Relaxed structures: Fddd TiSi2(111) on P42/mnm SnO2(110)

3 cells of TiSi2(111) on 3 of SnO2(110), with [2-1-1] along [1-11]; the film is strained by −1.1% and −3.2% in the plane and +0.9% along its normal. The learned potential PET-MAD placed the film on the substrate, for up to three pairs of terminations. DFT then relaxed up to 6 Å on each side of the interface, with the rest of the substrate held and the rest of the film rigid, and the same atoms of each slab alone.

The strained slab of Fddd TiSi2(111) alone (48 Si and 24 Ti atoms), relaxed in r2SCAN+rVV10:
72
Lattice="3.2048 6.7203 0 -6.4097 6.7203 0 0 0 28" pbc="T T F"
Si -0.077 2.184 6.918
Si -1.145 6.665 6.918
Si -2.213 11.145 6.918
Si -3.242 3.686 7.591
Si 1.031 5.926 7.591
Si -4.31 8.166 7.59
Ti -0.881 4.303 7.935
Ti -6.223 6.543 7.935
Ti -1.95 8.783 7.935
Ti -3.277 6.08 8.722
Ti 0.996 8.32 8.722
Ti -4.345 10.56 8.722
Si 0.204 2.193 9.288
Si -0.865 6.673 9.288
Si -1.933 11.153 9.288
Si -2.178 3.968 10.078
Si 2.095 6.208 10.078
Si -3.246 8.448 10.078
Si 0.239 4.607 10.384
Si -5.103 6.847 10.384
Si -0.83 9.087 10.384
Si -1.119 1.91 11.333
Si -2.187 6.39 11.333
Si -3.256 10.87 11.333
Ti -4.01 4.699 11.665
Ti 0.263 6.939 11.665
Ti -5.078 9.179 11.665
Ti -1.046 4.281 12.582
Ti -2.114 8.761 12.582
Ti -3.183 13.242 12.582
Si 1.391 4.838 12.93
Si -3.951 7.078 12.93
Si 0.322 9.318 12.93
Si 0.075 2.155 13.859
Si -0.993 6.635 13.859
Si -2.061 11.115 13.859
Si -2.89 5.046 14.142
Si 1.383 7.286 14.142
Si -3.958 9.526 14.142
Si 0.071 4.602 15.065
Si -5.27 6.842 15.065
Si -0.997 9.082 15.065
Ti -1.77 2.921 15.418
Ti -2.838 7.402 15.418
Ti -3.906 11.882 15.418
Ti -4.143 4.728 16.305
Ti 0.13 6.968 16.305
Ti -5.212 9.208 16.305
Si -0.613 0.794 16.642
Si -1.681 5.274 16.642
Si -2.75 9.755 16.642
Si 1.217 4.837 17.605
Si -4.124 7.077 17.605
Si 0.149 9.317 17.605
Si -0.657 3.23 17.884
Si -1.725 7.71 17.884
Si -2.794 12.191 17.884
Si -3.043 5.033 18.64
Si 1.23 7.273 18.64
Si -4.111 9.513 18.64
Ti 0.445 1.107 19.233
Ti -0.624 5.587 19.233
Ti -1.692 10.067 19.233
Ti -1.941 2.89 20.02
Ti 2.332 5.13 20.02
Ti -3.009 7.371 20.02
Si 0.402 3.536 20.397
Si -4.94 5.776 20.397
Si -0.667 8.016 20.397
Si -2.774 5.014 21.003
Si 1.499 7.255 21.003
Si -3.842 9.495 21.003
